Relaxed crystal structures

BaLa3LuSi3O13 (P21), relaxed in r2SCAN:
{"group": "P2_1", "cell": {"a": 9.65, "b": 7.248, "c": 9.588, "beta": 119.64}, "sites": [["La", "2a", 0.3189, 0, 0.6617], ["Ba", "2a", 0.327, 0.5029, 0.6688], ["Lu", "2a", 0.2487, 0.2506, 1.0036], ["La", "2a", 0.0178, 0.2583, 0.2308], ["La", "2a", 0.7607, 0.2543, 0.7722], ["Si", "2a", 0.3934, 0.2513, 0.3644], ["Si", "2a", 0.6314, 0.2474, 0.0184], ["Si", "2a", 0.9768, 0.2532, 0.6135], ["O", "2a", 0.3104, 0.2318, 0.4752], ["O", "2a", 0.519, 0.2263, 0.8259], ["O", "2a", 0.1696, 0.235, 0.7236], ["O", "2a", 0.5853, 0.278, 0.4702], ["O", "2a", 0.5247, 0.2708, 0.107], ["O", "2a", 0.9105, 0.27, 0.4205], ["O", "2a", 0.3458, 0.0756, 0.2424], ["O", "2a", 0.7525, 0.0695, 0.0829], ["O", "2a", 0.8959, 0.0746, 0.6487], ["O", "2a", 0.3167, 0.4226, 0.2379], ["O", "2a", 0.7488, 0.429, 0.0659], ["O", "2a", 0.9064, 0.4375, 0.6556], ["O", "2a", 0.0196, 0.2419, -0.012]]}

BaLa3SbSi3O13 (P21), relaxed in r2SCAN:
{"group": "P2_1", "cell": {"a": 9.874, "b": 7.425, "c": 9.75, "beta": 120.03}, "sites": [["La", "2a", 0.3415, 0, 0.6632], ["Ba", "2a", 0.3315, 0.4986, 0.6866], ["Sb", "2a", 0.2274, 0.1906, 0.0148], ["La", "2a", 0.0171, 0.2371, 0.2605], ["La", "2a", 0.7706, 0.2325, 0.7722], ["Si", "2a", 0.4004, 0.2578, 0.3733], ["Si", "2a", 0.6499, 0.2581, 0.0199], ["Si", "2a", 0.971, 0.2408, 0.5985], ["O", "2a", 0.3129, 0.23, 0.4734], ["O", "2a", 0.5377, 0.2332, 0.8302], ["O", "2a", 0.1542, 0.216, 0.6549], ["O", "2a", 0.5899, 0.2625, 0.4792], ["O", "2a", 0.5581, 0.3097, 0.112], ["O", "2a", 0.8753, 0.2696, 0.4056], ["O", "2a", 0.3452, 0.0883, 0.243], ["O", "2a", 0.7686, 0.092, 0.1026], ["O", "2a", 0.9043, 0.065, 0.6488], ["O", "2a", 0.3419, 0.4369, 0.2638], ["O", "2a", 0.7808, 0.4193, 0.0411], ["O", "2a", 0.9192, 0.4148, 0.667], ["O", "2a", 0.029, 0.1887, 0.0124]]}

SrLa3LuSi3O13 (P21), relaxed in r2SCAN:
{"group": "P2_1", "cell": {"a": 9.594, "b": 7.134, "c": 9.528, "beta": 119.55}, "sites": [["La", "2a", 0.3259, 0, 0.6657], ["Sr", "2a", 0.3251, 0.5009, 0.6652], ["Lu", "2a", 0.2503, 0.2527, 0.0013], ["La", "2a", 0.0184, 0.2519, 0.2335], ["La", "2a", 0.7602, 0.2516, 0.7721], ["Si", "2a", 0.3988, 0.2501, 0.3671], ["Si", "2a", 0.6301, 0.2502, 0.0219], ["Si", "2a", 0.9731, 0.2503, 0.6058], ["O", "2a", 0.3174, 0.245, 0.4809], ["O", "2a", 0.5132, 0.2455, 0.8288], ["O", "2a", 0.1674, 0.2469, 0.7101], ["O", "2a", 0.5928, 0.2551, 0.4702], ["O", "2a", 0.5279, 0.255, 0.1169], ["O", "2a", 0.8959, 0.2552, 0.4099], ["O", "2a", 0.3339, 0.0758, 0.2399], ["O", "2a", 0.7511, 0.0689, 0.0758], ["O", "2a", 0.9007, 0.0677, 0.651], ["O", "2a", 0.3408, 0.4302, 0.2453], ["O", "2a", 0.7465, 0.4364, 0.0775], ["O", "2a", 0.8992, 0.4372, 0.645], ["O", "2a", 0.0216, 0.2584, 0.9888]]}

BaLa4Si3O13 (P21/m), relaxed in r2SCAN:
{"group": "P2_1/m", "cell": {"a": 9.841, "b": 7.293, "c": 9.887, "beta": 120.31}, "sites": [["La", "4f", 0.3405, 0, 0.6736], ["Ba", "2e", 0.2124, 0.25, 0.9813], ["La", "2e", -0.003, 0.25, 0.2471], ["La", "2e", 0.7487, 0.25, 0.7608], ["Si", "2e", 0.4094, 0.25, 0.3783], ["Si", "2e", 0.6245, 0.25, 0.0427], ["Si", "2e", 0.9685, 0.25, 0.5972], ["O", "2e", 0.3496, 0.25, 0.5049], ["O", "2e", 0.5186, 0.25, 0.8516], ["O", "2e", 0.1534, 0.25, 0.6465], ["O", "2e", 0.6026, 0.25, 0.4657], ["O", "2e", 0.5238, 0.25, 0.1328], ["O", "2e", 0.861, 0.25, 0.4061], ["O", "4f", 0.3531, 0.0645, 0.2714], ["O", "4f", 0.7368, 0.0697, 0.1114], ["O", "4f", 0.9188, 0.0709, 0.6623], ["O", "2e", 0.9584, 0.25, 0.0044]]}
